Relaxed point defects in BaGa4O7 (C2/c)

Each is one defect in a periodic cell, named by the atoms that it adds and removes. Nearby atoms may have rearranged, and its site needn't be the most stable one. Unless it was free, the lattice is the bulk crystal's, which may come from another functional.

Hf in place of one Ga atom (Ba8Ga31HfO56, charge +1), loosely relaxed in r2SCAN:
96
Lattice="-1.4555 9.4102 5.6001 -1.4555 -9.4102 5.6001 12.2077 0 5.5943" pbc="T T T"
Ga 1.817 -0.809 1.656
O 3.553 -0.48 2.255
O 0.671 -0.432 3.049
O 0.716 2.347 3.723
Hf 0.587 4.217 4.035
Ga 4.014 -0.615 4.068
Ga 0.677 -5.345 4.248
Ga 7.211 -0.577 4.39
O 5.594 0.239 4.352
O -0.972 -4.56 4.491
Ga 1.051 0.691 4.462
O 3.942 -2.32 4.632
O 2.799 0.444 5.042
O 3.917 4.303 5.195
O 10.374 -0.269 5.423
O -0.065 0.402 5.877
O 1.075 4.279 5.999
O 1.169 -5.222 6.07
O 7.545 -0.674 6.277
O 0.008 -2.354 6.41
O 6.917 2.232 6.542
O 0.037 6.992 6.472
Ga 2.841 3.94 6.634
Ga 2.926 -5.513 6.656
Ga 9.327 -0.857 6.812
Ga -0.016 -4.068 6.89
Ba 5.252 -2.866 6.92
Ga 3.257 0.616 6.852
Ba 5.217 6.524 6.919
Ba 11.627 1.72 7.014
O 4.858 -0.198 7.149
O -1.734 4.529 7.143
Ga -0.087 5.31 7.093
Ga 7.484 -5.583 7.217
Ga 6.481 0.609 7.195
Ga 7.462 3.843 7.178
Ga 0.323 -0.777 7.266
O 3.208 -7.126 7.43
O -1.628 -4.873 7.407
O 3.144 2.326 7.402
O 9.89 -2.465 7.456
O 9.274 4.009 7.723
O 2.075 -0.454 7.851
O 3.347 -4.352 8.039
O 3.222 5.105 8.017
O 9.67 0.302 8.215
O 6.503 -5.008 8.644
O 6.48 4.408 8.618
O -0.787 -0.422 8.678
O 0.512 -4.073 8.751
O 0.393 5.168 8.896
O 6.832 -8.72 9.075
O 6.836 0.679 9.074
O -0.71 2.364 9.286
Ga 2.249 -3.884 9.42
O 6.284 -2.22 9.352
O 6.154 7.196 9.353
Ga 2.159 5.478 9.466
Ga 9.627 -5.312 9.622
Ga 8.617 0.859 9.613
Ga 9.417 4.109 9.6
Ba 4.509 -6.518 9.697
Ga 2.581 -0.585 9.65
Ba 4.506 2.871 9.691
Ba 10.86 -1.798 9.841
O 11.035 4.915 9.901
Ga 6.79 -3.833 10.033
Ga 5.791 -0.612 10.005
O 4.18 0.227 9.958
Ga 6.675 5.593 10.021
Ga -0.376 0.75 10.059
O 2.588 -2.296 10.205
O 9.198 -6.941 10.261
O 9.124 2.478 10.284
O 8.594 -4.057 10.614
O 8.462 5.405 10.565
O 1.369 0.434 10.655
O 2.546 4.291 10.829
O 8.951 -0.296 11.017
O 5.711 -4.394 11.399
O 5.682 4.979 11.418
O -1.492 0.366 11.472
O 6.13 -0.699 11.888
O 5.503 2.218 12.145
Ga 7.922 -0.884 12.413
Ga 8.868 5.321 12.408
Ga 8.936 -4.126 12.479
Ga 1.84 0.581 12.464
Ba 10.156 1.798 12.669
O 3.442 -0.229 12.755
Ga 5.058 0.593 12.785
O 8.506 -2.484 13.083
O 7.833 4.048 13.364
O 8.216 0.281 13.821
Ga 7.161 0.875 15.196
Ba 9.388 -1.735 15.497

Hf in place of one Ga atom (Ba8Ga31HfO56, charge +1), loosely relaxed in HSE06:
96
Lattice="-1.4555 9.4102 5.6001 -1.4555 -9.4102 5.6001 12.2077 0 5.5943" pbc="T T T"
Ga 1.921 -0.848 1.636
O 3.667 -0.544 2.214
O 0.817 -0.418 3.034
O 0.729 2.353 3.721
Ga 4.095 -0.621 4.046
Hf 0.511 4.202 4.109
O 5.69 0.213 4.215
Ga 0.567 -5.331 4.321
O -1.074 -4.547 4.354
Ga 7.299 -0.589 4.378
Ga 1.165 0.716 4.432
O 3.898 -2.303 4.636
O 2.92 0.503 5
O 3.776 4.318 5.236
O 3.831 -5.104 5.254
O 10.523 -0.311 5.374
O 0.087 0.395 5.86
O 1.027 -5.235 6.148
O 0.959 4.219 6.078
O 7.694 -0.575 6.226
O 0.059 -2.361 6.444
O 0.044 6.962 6.498
O 6.869 2.275 6.553
Ga 2.805 -5.53 6.695
Ga 2.738 3.914 6.687
Ga 9.46 -0.828 6.774
Ga 3.354 0.62 6.83
Ga -0.07 -4.029 7.02
Ba 5.101 -2.87 6.976
O 4.966 -0.179 7.015
Ba 11.785 1.704 6.956
Ba 5.064 6.525 6.991
O -1.817 4.51 7.05
Ga -0.196 5.308 7.142
Ga 0.445 -0.774 7.243
Ga 6.58 0.62 7.18
Ga 7.337 3.888 7.223
Ga 7.345 -5.55 7.254
O 3.163 -7.138 7.433
O -1.684 -4.871 7.391
O 9.95 -2.438 7.446
O 3.137 2.306 7.405
O 9.129 -5.286 7.803
O 2.203 -0.498 7.819
O 9.126 4.106 7.786
O 3.187 -4.358 8.069
O 3.058 5.098 8.051
O 9.822 0.329 8.164
O 6.355 -5.059 8.703
O -0.634 -0.368 8.657
O 6.308 4.376 8.656
O 0.398 -4.003 8.865
O 6.99 0.585 9.019
O 0.25 5.217 8.955
O -0.708 2.397 9.345
O 6.242 -2.265 9.358
O 6.098 7.152 9.376
Ga 2.164 -3.855 9.484
Ga 2.025 5.506 9.504
Ga 9.52 -5.325 9.636
Ga 2.674 -0.578 9.641
Ga 8.758 0.823 9.569
Ga 9.353 4.101 9.646
Ba 4.359 -6.518 9.757
Ba 11.012 -1.79 9.797
O 4.288 0.213 9.823
Ba 4.346 2.883 9.761
O 10.962 4.935 9.871
Ga 5.889 -0.616 9.979
Ga -0.265 0.787 10.048
Ga 6.666 -3.875 10.076
Ga 6.553 5.546 10.059
O 9.257 -6.989 10.244
O 2.575 -2.273 10.22
O 9.212 2.434 10.266
O 1.49 0.503 10.619
O 8.317 5.294 10.62
O 8.447 -4.173 10.674
O 9.091 -0.33 10.965
O 5.565 -4.348 11.452
O -1.348 0.324 11.454
O 5.528 5.017 11.467
O 6.268 -0.608 11.832
O 5.427 2.255 12.158
Ga 8.044 -0.855 12.367
Ga 8.777 5.311 12.442
Ga 8.861 -4.135 12.513
Ga 1.915 0.588 12.453
O 3.528 -0.211 12.62
Ba 10.297 1.78 12.627
Ga 5.14 0.591 12.762
O 8.579 -2.451 13.054
O 8.349 0.301 13.774
O 5.513 0.582 14.619
Ga 7.277 0.828 15.158
Ba 9.552 -1.719 15.425

Hf in place of one Ga atom (Ba8Ga31HfO56, atomic moments summing to 0.5 μB), relaxed in HSE06:
96
Lattice="-1.4555 9.4102 5.6001 -1.4555 -9.4102 5.6001 12.2077 0 5.5943" pbc="T T T"
Ga 1.88 -0.837 1.642
O 3.623 -0.518 2.228
O 0.762 -0.421 3.038
O 0.715 2.344 3.721
Ga 4.068 -0.617 4.053
Hf 0.53 4.207 4.075
O 5.659 0.224 4.241
Ga 0.602 -5.333 4.296
O -1.036 -4.543 4.38
Ga 7.27 -0.583 4.384
Ga 1.126 0.705 4.444
O 3.918 -2.309 4.629
O 2.879 0.482 5.016
O 3.895 -5.105 5.238
O 3.83 4.31 5.216
O 10.479 -0.296 5.387
O 0.034 0.394 5.866
O 1.003 4.241 6.04
O 1.086 -5.224 6.118
O 7.651 -0.605 6.242
O 0.051 -2.359 6.433
O 6.867 2.264 6.55
O 0.036 6.971 6.488
Ga 2.856 -5.522 6.677
Ga 2.775 3.919 6.661
Ga 9.424 -0.84 6.785
Ga 3.325 0.616 6.839
Ba 5.156 -2.871 6.949
Ga -0.044 -4.042 6.979
O 4.934 -0.19 7.04
Ba 11.728 1.71 6.971
O -1.788 4.508 7.05
Ba 5.114 6.527 6.969
Ga -0.164 5.304 7.115
Ga 7.387 -5.563 7.24
Ga 6.548 0.616 7.186
Ga 7.372 3.875 7.208
Ga 0.406 -0.774 7.252
O 3.187 -7.13 7.43
O -1.653 -4.878 7.4
O 9.948 -2.447 7.447
O 3.145 2.312 7.402
O 9.179 -5.318 7.784
O 2.161 -0.484 7.832
O 9.167 4.077 7.764
O 3.113 5.101 8.028
O 3.247 -4.35 8.055
O 9.779 0.318 8.18
O 6.346 4.393 8.635
O 6.393 -5.041 8.677
O -0.689 -0.383 8.662
O 0.445 -4.027 8.829
O 0.301 5.194 8.924
O 6.926 -8.791 9.036
O 6.942 0.617 9.036
O -0.716 2.387 9.326
O 6.236 -2.251 9.352
O 6.103 7.166 9.367
Ga 2.2 -3.863 9.462
Ga 2.071 5.499 9.481
Ga 9.555 -5.317 9.629
Ga 2.642 -0.577 9.648
Ga 8.716 0.836 9.58
Ga 9.375 4.104 9.631
Ba 4.407 -6.517 9.738
Ba 4.398 2.883 9.733
Ba 10.956 -1.799 9.812
O 4.252 0.223 9.847
O 10.983 4.94 9.872
Ga 5.855 -0.613 9.988
Ga 6.588 5.561 10.042
Ga 6.701 -3.86 10.058
Ga -0.308 0.778 10.052
O 2.581 -2.278 10.217
O 9.248 -6.973 10.252
O 9.193 2.446 10.271
O 8.491 -4.128 10.648
O 1.444 0.483 10.633
O 8.359 5.331 10.597
O 9.048 -0.318 10.98
O 5.6 -4.367 11.427
O 5.575 5.003 11.448
O -1.404 0.337 11.459
O 6.223 -0.635 11.848
O 5.437 2.245 12.149
Ga 8.006 -0.867 12.38
Ga 8.806 5.31 12.429
Ga 8.891 -4.133 12.5
Ga 1.889 0.587 12.459
O 3.498 -0.219 12.645
Ba 10.252 1.785 12.638
Ga 5.111 0.592 12.77
O 8.566 -2.459 13.065
O 8.308 0.296 13.786
Ga 7.244 0.847 15.168
Ba 9.497 -1.723 15.445

Si in place of one Ga atom (Ba8Ga31O56Si, charge +1), relaxed in r2SCAN:
96
Lattice="-1.4555 9.4102 5.6001 -1.4555 -9.4102 5.6001 12.2077 0 5.5943" pbc="T T T"
Ga 1.931 -0.765 1.683
O 3.695 -0.556 2.213
O 0.968 -0.204 3.212
O 0.843 2.272 4.006
Ga 4.089 -0.587 4.059
O -1.066 -4.501 4.19
O 5.69 0.244 4.16
O -1.034 4.847 4.169
Ga 0.55 -5.316 4.355
Ga 7.309 -0.58 4.355
Ga 0.575 4.057 4.399
Si 1.226 0.774 4.499
O 3.785 -2.234 4.697
O 2.818 0.575 4.981
O 3.83 -5.044 5.347
O 3.833 4.348 5.349
O 10.571 -0.347 5.355
O 0.285 0.313 5.752
O 0.973 -5.254 6.187
O 7.707 -0.576 6.203
O 0.984 4.253 6.212
O 6.869 2.273 6.53
O -0.025 -2.431 6.556
Ga 9.484 -0.857 6.741
O -0.18 7.066 6.695
Ga 2.745 -5.508 6.75
Ga 2.749 3.941 6.768
O 4.963 -0.18 6.88
Ga 3.35 0.629 6.864
O -1.797 -4.957 6.99
Ba 5.078 -2.899 6.973
Ba 11.767 1.804 7.006
O -1.8 4.472 6.975
Ba 5.079 6.516 6.96
Ga -0.189 -4.131 7.146
Ga 7.363 -5.536 7.214
Ga 6.584 0.611 7.153
Ga 7.353 3.882 7.218
Ga -0.214 5.328 7.19
Ga 0.481 -0.844 7.254
O 9.905 -2.482 7.441
O 3.118 -7.133 7.475
O 3.095 2.297 7.461
O 9.151 -5.346 7.755
O 2.233 -0.557 7.8
O 9.142 4.086 7.753
O 3.106 -4.333 8.136
O 9.873 0.284 8.153
O 3.1 5.103 8.159
O 6.312 -5.031 8.623
O -0.616 -0.32 8.62
O 6.289 4.384 8.62
O 0.265 -4.287 8.973
O 7.004 0.578 8.996
O 0.235 5.26 9.012
O 6.16 -2.254 9.329
O -0.699 2.423 9.329
O 6.132 7.163 9.337
Ga 2.02 -3.91 9.546
Ga 8.788 0.802 9.543
Ga 9.531 -5.324 9.607
Ga 9.528 4.082 9.602
Ga 2.006 5.537 9.566
Ga 2.644 -0.606 9.654
O 4.266 0.204 9.733
Ba 4.366 -6.472 9.76
Ba 11.064 -1.851 9.763
Ba 4.329 2.92 9.78
Ga 6.645 -3.865 10.017
Ga 5.882 -0.596 9.966
Ga 6.63 5.549 10.013
Ga -0.263 0.818 10.052
O 9.283 2.412 10.228
O 9.26 -6.983 10.258
O 2.334 -2.271 10.265
O 8.421 5.289 10.542
O 8.427 -4.114 10.556
O 1.503 0.556 10.61
O 9.143 -0.355 10.95
O 5.583 -4.355 11.426
O 5.582 5.049 11.428
O -1.343 0.374 11.483
O 6.282 -0.584 11.808
O 5.426 2.264 12.122
Ga 8.8 -4.124 12.408
Ga 8.061 -0.851 12.352
Ga 8.786 5.28 12.4
Ga 1.931 0.612 12.452
O 3.547 -0.206 12.569
Ba 10.334 1.791 12.61
Ga 5.162 0.604 12.763
O 8.512 -2.467 13.054
O 8.392 0.316 13.751
O 5.537 0.601 14.615
Ga 7.323 0.817 15.155
Ba 9.614 -1.818 15.407

Si in place of one Ga atom (Ba8Ga31O56Si, charge -1), loosely relaxed in r2SCAN:
96
Lattice="-1.4555 9.4102 5.6001 -1.4555 -9.4102 5.6001 12.2077 0 5.5943" pbc="T T T"
Ba -0.289 1.88 1.431
Ga 1.968 -0.743 1.645
O 3.762 -0.598 2.17
O 0.914 -0.113 3.012
O 1.594 -4.085 3.451
O 1.162 2.742 3.898
Ga 4.173 -0.605 4.022
Ba -0.984 -1.743 4.135
O -0.955 4.67 4.107
O 5.784 0.218 4.169
Ga 7.395 -0.605 4.336
Ga 0.475 -5.281 4.419
Ga 1.294 0.965 4.466
O 3.894 -2.274 4.64
Si -0.088 3.4 4.815
O 3.069 0.597 4.963
O 3.715 -5.045 5.366
O 10.705 -0.381 5.382
O 3.722 4.435 5.357
O 0.257 0.338 5.838
O 7.815 -0.543 6.17
O 0.802 4.159 6.156
O 0.857 -5.289 6.261
O 0.038 -2.433 6.421
O 6.828 2.252 6.562
Ga 2.602 3.878 6.68
O -0.046 7.043 6.66
Ga 2.641 -5.535 6.783
Ga 9.579 -0.789 6.768
Ga 3.414 0.585 6.822
Ba 4.937 -2.938 7.03
O 5.024 -0.25 6.957
Ba 4.975 6.463 7.017
Ga 6.641 0.558 7.139
Ga 7.279 -5.539 7.241
Ga 0.535 -0.869 7.207
Ga -0.252 5.339 7.206
Ga -0.238 -4.045 7.259
Ga 7.324 3.841 7.291
O 3.126 -7.162 7.446
O 3.086 2.264 7.401
O 9.896 -2.421 7.506
O 9.047 -5.281 7.801
O 2.318 -0.628 7.773
O 9.108 4.065 7.847
O 2.936 5.015 8.119
O 2.986 -4.397 8.189
O 9.902 0.415 8.153
O 6.185 -5.089 8.65
O -0.524 -0.309 8.608
O 6.222 4.35 8.667
O 0.128 -3.65 8.999
O 7.058 0.443 8.959
O -0.646 2.485 9.345
O 6.155 7.124 9.335
O 6.087 -2.324 9.363
Ga 9.481 -5.32 9.65
Ga 1.849 -3.818 9.551
Ga 2.716 -0.607 9.623
Ga 8.789 0.808 9.573
Ga 1.933 5.525 9.561
O 11.091 -4.481 9.653
Ba -2.324 -1.958 9.748
Ga 9.505 3.991 9.729
Ba 4.164 -6.494 9.836
O 4.319 0.243 9.76
Ba 4.238 2.914 9.777
Ga 5.9 -0.635 9.953
Ga -0.189 0.855 10.005
Ga 6.54 -3.94 10.057
Ga 6.614 5.516 10.053
O 9.315 -7.016 10.249
O 2.544 -2.267 10.27
O 8.781 2.451 10.344
O 8.304 -4.208 10.609
O 1.587 0.586 10.566
O 8.405 5.306 10.588
O 9.19 -0.397 10.936
O -1.258 0.371 11.412
O 5.507 -4.401 11.496
O 5.509 5.057 11.454
O 6.341 -0.572 11.787
O 5.367 2.263 12.129
Ga 8.112 -0.877 12.349
O 10.395 -4.888 12.44
Ga 1.984 0.591 12.419
Ga 8.739 -4.16 12.451
O 10.353 4.543 12.501
Ga 8.719 5.328 12.466
O 3.591 -0.239 12.587
Ba 10.37 1.791 12.595
Ga 5.205 0.584 12.756
O 8.5 -2.494 13.087
O 8.468 0.265 13.754
O 5.648 0.535 14.591
Ga 7.429 0.752 15.173

Si in place of one Ga atom (Ba8Ga31O56Si, charge +1), relaxed in HSE06:
96
Lattice="-1.4555 9.4102 5.6001 -1.4555 -9.4102 5.6001 12.2077 0 5.5943" pbc="T T T"
Ga 1.93 -0.766 1.681
O 3.684 -0.528 2.218
O 0.96 -0.199 3.206
O 0.861 2.276 4.019
Ga 4.097 -0.59 4.051
O -1.074 -4.509 4.18
O 5.7 0.226 4.17
O -1.038 4.828 4.163
Ga 0.544 -5.311 4.353
Ga 7.318 -0.587 4.354
Ga 0.576 4.059 4.397
Si 1.223 0.77 4.502
O 3.807 -2.239 4.672
O 2.814 0.558 4.986
O 3.821 -5.029 5.335
O 3.823 4.361 5.342
O 10.579 -0.336 5.351
O 0.273 0.307 5.749
O 0.976 -5.233 6.178
O 7.729 -0.556 6.196
O 0.989 4.26 6.201
O 6.869 2.276 6.547
O -0.023 -2.427 6.57
Ga 2.745 -5.504 6.737
Ga 9.498 -0.847 6.739
O -0.139 7.058 6.686
Ga 2.75 3.939 6.759
O 4.968 -0.166 6.904
Ga 3.352 0.63 6.875
O -1.8 -4.948 6.979
Ba 5.062 -2.897 6.977
Ba 11.772 1.809 6.999
O -1.8 4.486 6.97
Ba 5.071 6.516 6.966
Ga -0.193 -4.128 7.143
Ga 7.351 -5.536 7.227
Ga 6.594 0.612 7.15
Ga 7.345 3.884 7.23
Ga -0.209 5.327 7.178
Ga 0.474 -0.839 7.26
O 3.152 -7.124 7.443
O 9.939 -2.467 7.425
O 3.115 2.302 7.447
O 9.135 -5.32 7.765
O 2.219 -0.532 7.808
O 9.129 4.105 7.768
O 3.093 -4.343 8.129
O 9.876 0.288 8.149
O 3.091 5.096 8.149
O 6.302 -5.03 8.634
O -0.619 -0.308 8.622
O 6.287 4.386 8.633
O 0.259 -4.286 8.966
O 7.021 0.555 8.988
O 0.236 5.238 8.995
O 6.151 -2.263 9.346
O -0.723 2.421 9.352
O 6.135 7.153 9.357
Ga 2.014 -3.91 9.536
Ga 8.796 0.796 9.541
Ga 9.522 -5.321 9.613
Ga 9.525 4.077 9.612
Ga 1.999 5.54 9.55
Ga 2.645 -0.604 9.658
O 4.268 0.195 9.745
Ba 4.349 -6.479 9.769
Ba 11.059 -1.849 9.776
Ba 4.321 2.918 9.788
Ga 6.63 -3.872 10.027
Ga 5.884 -0.6 9.961
Ga 6.624 5.539 10.028
Ga -0.271 0.819 10.058
O 9.264 -6.988 10.238
O 2.365 -2.277 10.24
O 9.283 2.405 10.221
O 8.406 -4.134 10.567
O 1.489 0.534 10.615
O 8.409 5.267 10.556
O 9.145 -0.348 10.95
O 5.575 -4.365 11.437
O 5.575 5.039 11.438
O -1.349 0.364 11.484
O 6.299 -0.565 11.799
O 5.419 2.266 12.142
Ga 8.069 -0.849 12.348
Ga 8.796 -4.126 12.413
Ga 1.936 0.613 12.448
Ga 8.788 5.284 12.407
O 3.548 -0.202 12.569
Ba 10.321 1.805 12.62
Ga 5.161 0.602 12.757
O 8.533 -2.461 13.037
O 8.395 0.306 13.751
O 5.552 0.574 14.603
Ga 7.327 0.812 15.148
Ba 9.617 -1.823 15.407

Si in place of one Ga atom (Ba8Ga31O56Si, atomic moments summing to 0.5 μB), loosely relaxed in HSE06:
96
Lattice="-1.4555 9.4102 5.6001 -1.4555 -9.4102 5.6001 12.2077 0 5.5943" pbc="T T T"
Ga 1.922 -0.765 1.683
O 3.678 -0.53 2.221
O 0.948 -0.203 3.212
O 0.864 2.283 4.005
Ga 4.093 -0.584 4.057
O -1.067 -4.5 4.174
O 5.696 0.238 4.156
O -1.031 4.84 4.159
Ga 0.551 -5.306 4.347
Ga 7.31 -0.583 4.352
Ga 0.583 4.067 4.391
Si 1.217 0.776 4.501
O 3.818 -2.237 4.681
O 2.809 0.573 4.987
O 3.834 -5.032 5.336
O 3.838 4.36 5.341
O 10.57 -0.333 5.353
O 0.266 0.317 5.751
O 0.988 -5.229 6.172
O 7.719 -0.565 6.197
O 0.999 4.264 6.198
O 6.863 2.277 6.536
O -0.025 -2.427 6.561
Ga 2.755 -5.504 6.738
Ga 9.491 -0.853 6.74
O -0.156 7.063 6.684
Ga 2.759 3.94 6.758
O 4.964 -0.173 6.889
Ga 3.35 0.63 6.879
O -1.794 -4.953 6.974
Ba 5.073 -2.89 6.972
Ba 11.761 1.809 7.005
O -1.795 4.48 6.965
Ba 5.081 6.519 6.965
Ga -0.186 -4.129 7.139
Ga 6.586 0.614 7.148
Ga 7.354 -5.536 7.22
Ga 7.348 3.882 7.223
Ga -0.206 5.329 7.173
Ga 0.47 -0.84 7.258
O 9.929 -2.473 7.431
O 3.156 -7.122 7.453
O 3.126 2.305 7.453
O 9.138 -5.328 7.759
O 2.215 -0.536 7.81
O 9.133 4.098 7.759
O 3.111 -4.339 8.129
O 9.87 0.286 8.151
O 3.106 5.099 8.15
O 6.303 -5.025 8.626
O -0.625 -0.31 8.622
O 6.287 4.39 8.623
O 0.274 -4.282 8.961
O 7.013 0.569 8.988
O 0.248 5.244 8.991
O 6.146 -2.259 9.336
O -0.721 2.425 9.343
O 6.128 7.157 9.347
Ga 2.027 -3.905 9.536
Ga 8.792 0.804 9.543
Ga 9.528 -5.318 9.61
Ga 9.532 4.081 9.608
Ga 2.01 5.543 9.551
Ga 2.644 -0.599 9.662
O 4.267 0.206 9.731
Ba 4.357 -6.482 9.767
Ba 11.048 -1.844 9.778
Ba 4.331 2.92 9.78
Ga 6.634 -3.864 10.021
Ga 5.879 -0.595 9.958
Ga 6.625 5.546 10.019
Ga -0.276 0.823 10.057
O 9.264 -6.983 10.244
O 2.379 -2.275 10.249
O 9.288 2.411 10.224
O 8.411 5.276 10.549
O 8.412 -4.122 10.561
O 1.485 0.54 10.617
O 9.139 -0.346 10.952
O 5.576 -4.364 11.427
O 5.574 5.041 11.429
O -1.355 0.373 11.487
O 6.289 -0.574 11.799
O 5.411 2.269 12.132
Ga 8.803 -4.123 12.412
Ga 8.063 -0.851 12.35
Ga 8.792 5.282 12.403
Ga 1.931 0.613 12.453
O 3.545 -0.205 12.557
Ba 10.316 1.802 12.616
Ga 5.156 0.604 12.754
O 8.529 -2.462 13.045
O 8.389 0.308 13.752
O 5.542 0.589 14.604
Ga 7.322 0.82 15.149
Ba 9.609 -1.82 15.407

Sn in place of one Ga atom (Ba8Ga31O56Sn, charge +1), loosely relaxed in r2SCAN:
96
Lattice="-1.4555 9.4102 5.6001 -1.4555 -9.4102 5.6001 12.2077 0 5.5943" pbc="T T T"
Ga 1.942 -0.849 1.625
O 3.672 -0.53 2.249
O 0.817 -0.404 3.046
O 0.802 2.558 3.649
Ga 4.18 -0.646 4.062
O -1.081 -4.501 4.216
O 5.756 0.209 4.186
O -1.089 4.966 4.205
Ga 0.547 4.233 4.348
Ga 0.543 -5.299 4.361
Ga 7.366 -0.606 4.387
Sn 1.224 0.867 4.479
O 3.836 -2.282 4.691
O 3.078 0.559 5.075
O 3.808 -5.071 5.338
O 3.806 4.337 5.323
O 10.566 -0.295 5.363
O 0.065 0.39 5.959
O 0.96 -5.245 6.198
O 7.752 -0.599 6.231
O 0.961 4.136 6.178
O 0.052 -2.401 6.52
O 6.907 2.254 6.53
O 0.053 6.957 6.523
Ga 2.742 3.906 6.747
Ga 2.731 -5.515 6.753
Ga 9.527 -0.831 6.772
Ba 11.754 1.833 6.941
O -1.792 -4.894 7.025
Ba 5.072 -2.922 6.993
O 5.045 -0.24 6.998
Ga 3.448 0.59 6.973
O -1.798 4.482 7.009
Ba 5.085 6.503 6.986
Ga -0.173 -4.081 7.141
Ga 7.353 -5.537 7.225
Ga 6.648 0.598 7.179
Ga 7.363 3.871 7.225
Ga -0.184 5.287 7.16
Ga 0.457 -0.838 7.336
O 9.988 -2.454 7.443
O 3.108 -7.13 7.498
O 3.125 2.281 7.47
O 9.143 -5.312 7.749
O 2.231 -0.551 7.842
O 9.151 4.09 7.757
O 3.094 -4.341 8.138
O 3.079 5.079 8.133
O 9.875 0.32 8.179
O 6.309 -5.029 8.641
O 6.296 4.365 8.629
O -0.641 -0.356 8.702
O 0.244 -4.07 8.986
O 7.015 0.614 9.03
O 0.229 5.255 8.994
O 6.171 -2.24 9.333
O 6.172 7.149 9.339
O -0.716 2.428 9.36
Ga 2.027 -3.876 9.549
Ga 9.504 -5.287 9.599
Ga 8.795 0.837 9.57
Ga 9.529 4.107 9.609
Ga 1.999 5.51 9.55
Ga 2.648 -0.589 9.698
O 4.263 0.242 9.734
Ba 4.358 -6.501 9.784
Ba 10.973 -1.851 9.837
Ba 4.334 2.927 9.791
Ga 6.632 -3.852 10.032
Ga 5.873 -0.579 9.957
Ga 6.628 5.53 10.025
Ga -0.277 0.825 10.081
O 9.204 -6.945 10.229
O 9.314 2.44 10.248
O 2.435 -2.27 10.29
O 8.424 -4.071 10.562
O 1.491 0.564 10.631
O 8.408 5.29 10.559
O 9.101 -0.328 10.972
O 5.574 -4.368 11.434
O 5.562 5.036 11.43
O -1.353 0.364 11.496
O 6.239 -0.596 11.811
O 5.426 2.259 12.138
Ga 8.795 -4.099 12.42
Ga 8.014 -0.84 12.355
Ga 8.802 5.297 12.402
Ga 1.909 0.617 12.47
O 3.519 -0.212 12.557
Ba 10.247 1.821 12.674
Ga 5.131 0.599 12.766
O 8.482 -2.447 13.057
O 8.349 0.322 13.756
O 5.522 0.603 14.613
Ga 7.291 0.843 15.15
Ba 9.569 -1.781 15.413

Sn in place of one Ga atom (Ba8Ga31O56Sn, charge -1), loosely relaxed in r2SCAN:
96
Lattice="-1.4555 9.4102 5.6001 -1.4555 -9.4102 5.6001 12.2077 0 5.5943" pbc="T T T"
Ga 1.989 -0.696 1.653
O 3.793 -0.653 2.174
O 0.949 -0.032 2.996
O 1.664 -4.016 3.448
Ga 4.275 -0.83 4.007
O -0.238 2.47 3.985
O -1.093 -4.393 4.213
Ba -0.876 -1.623 4.173
Ga 0.508 -5.243 4.341
O 4.528 -2.602 4.289
Ga 7.409 -0.587 4.308
O 5.761 0.204 4.272
Ga 0.26 4.168 4.35
Sn 1.522 1.305 4.492
O 2.966 -0.313 5.176
O 10.669 -0.242 5.323
O 3.705 -5.146 5.369
O 3.772 4.304 5.357
O 0.299 0.361 5.882
O 7.842 -0.533 6.147
O 0.852 -5.304 6.207
O 0.86 4.204 6.164
O 0.061 -2.425 6.569
O 6.865 2.279 6.564
Ga 2.612 3.606 6.6
O -0.028 7.096 6.623
Ga 9.602 -0.746 6.732
Ga 2.62 -5.577 6.782
Ga 3.484 0.316 6.841
Ba -1.651 1.882 6.83
Ba 4.952 -2.987 6.985
Ba 11.843 1.873 6.978
O -1.815 4.567 7.029
Ga 6.704 0.58 7.147
Ga -0.252 -4.089 7.155
O 5.143 -0.342 7.163
Ga -0.195 5.393 7.184
Ba 4.78 6.398 7.151
Ga 7.303 -5.516 7.253
Ga 0.591 -0.817 7.255
O 3.188 2.026 7.335
Ga 7.263 3.915 7.267
O 3.057 -7.188 7.509
O 10.079 -2.33 7.48
O 9.051 -5.147 7.833
O 9.023 4.239 7.824
O 2.352 -0.769 7.898
O 9.882 0.464 8.102
O 2.947 4.664 8.087
O 2.953 -4.378 8.152
O 6.21 -5.077 8.671
O -0.477 -0.288 8.657
O 6.182 4.362 8.681
O 0.124 -4.262 9.004
O 7.093 0.545 8.991
O 6.129 -2.308 9.304
O -0.575 2.529 9.277
O 6.241 7.161 9.289
Ga 8.85 0.916 9.546
Ga 2.035 5.356 9.498
Ga 1.892 -3.945 9.595
Ga 9.485 -5.197 9.67
Ga 2.692 -0.689 9.733
Ba 4.269 2.813 9.748
Ga 9.424 4.185 9.675
Ba 4.26 -6.52 9.816
Ba -2.495 -1.648 9.792
O 10.955 5.171 9.783
Ga 5.947 -0.626 9.904
O 4.301 0.139 9.922
Ga -0.148 0.914 10.015
Ga 6.534 -3.899 10.071
Ga 6.534 5.547 10.071
O 9.237 -6.888 10.239
O 8.973 2.559 10.312
O 2.287 -2.333 10.362
O 8.303 -4.102 10.643
O 1.618 0.605 10.608
O 8.293 5.344 10.658
O 9.285 -0.259 10.917
O -1.215 0.451 11.429
O 5.43 -4.344 11.468
O 5.463 5.059 11.471
O 6.407 -0.51 11.745
O 5.377 2.285 12.144
Ga 8.18 -0.709 12.315
Ga 8.727 -4.019 12.485
Ga 1.985 0.584 12.463
Ga 8.77 5.387 12.474
O 10.329 -4.869 12.586
O 3.587 -0.249 12.683
Ga 5.212 0.577 12.704
O 8.583 -2.321 13.051
O 8.508 0.476 13.704
O 5.635 0.582 14.556
Ga 7.402 0.906 15.106
